Relaxed crystal structures

CsTiCl3 (Cmcm), relaxed in r2SCAN+rVV10:
{"group": "Cmcm", "cell": {"a": 7.314, "b": 12.43, "c": 5.953}, "sites": [["Cs", "4c", 0, 0.3338, 0.25], ["Ti", "4a", 0, 0, 0], ["Cl", "4c", 0, 0.8373, 0.25], ["Cl", "8g", 0.2419, 0.0816, 0.25]]}

CsVMoCl6 (P3m1), relaxed in r2SCAN+rVV10:
{"group": "P3m1", "cell": {"a": 7.167, "c": 5.907}, "sites": [["Cs", "1b", "1/3", "2/3", 0.25], ["V", "1a", 0, 0, -0.007], ["Mo", "1a", 0, 0, 0.5048], ["Cl", "3d", 0.8436, 0.1564, 0.2497], ["Cl", "3d", 0.1594, 0.8406, 0.7488]]}

CsCrVCl6 (P3m1), relaxed in r2SCAN+rVV10:
{"group": "P3m1", "cell": {"a": 7.101, "c": 5.891}, "sites": [["Cs", "1b", "1/3", "2/3", 0.25], ["V", "1a", 0, 0, 0.0055], ["Cr", "1a", 0, 0, 0.5101], ["Cl", "3d", 0.8464, 0.1536, 0.2698], ["Cl", "3d", 0.1547, 0.8453, 0.7455]]}

CsKV2Cl6 (P-6m2), relaxed in r2SCAN+rVV10:
{"group": "P-6m2", "cell": {"a": 7.042, "c": 5.892}, "sites": [["Cs", "1c", "1/3", "2/3", 0], ["K", "1f", "2/3", "1/3", 0.5], ["V", "2g", 0, 0, 0.2486], ["Cl", "3j", 0.8369, 0.1631, 0], ["Cl", "3k", 0.1616, 0.8384, 0.5]]}

CsKV2Cl6 (Pmmn), relaxed in r2SCAN+rVV10:
{"group": "Pmmn", "origin": 2, "cell": {"a": 7.045, "b": 5.894, "c": 12.15}, "sites": [["K", "2a", 0.25, 0.25, 0.0811], ["Cs", "2b", 0.25, 0.75, 0.4161], ["V", "4e", 0.25, 0.0004, 0.7567], ["Cl", "2a", 0.25, 0.25, 0.5931], ["Cl", "2b", 0.25, 0.75, 0.9186], ["Cl", "4f", 0.4915, 0.25, 0.84], ["Cl", "4f", 0.5043, 0.25, 0.3223]]}

CsKV2Cl6 (P63/mmc), relaxed in r2SCAN+rVV10:
{"group": "P6_3/mmc", "cell": {"a": 7.033, "c": 11.63}, "sites": [["K", "2a", 0, 0, 0], ["Cs", "2c", "1/3", "2/3", 0.25], ["V", "4f", "1/3", "2/3", 0.6225], ["Cl", "6g", 0.5, 0, 0], ["Cl", "6h", 0.8288, 0.6576, 0.25]]}
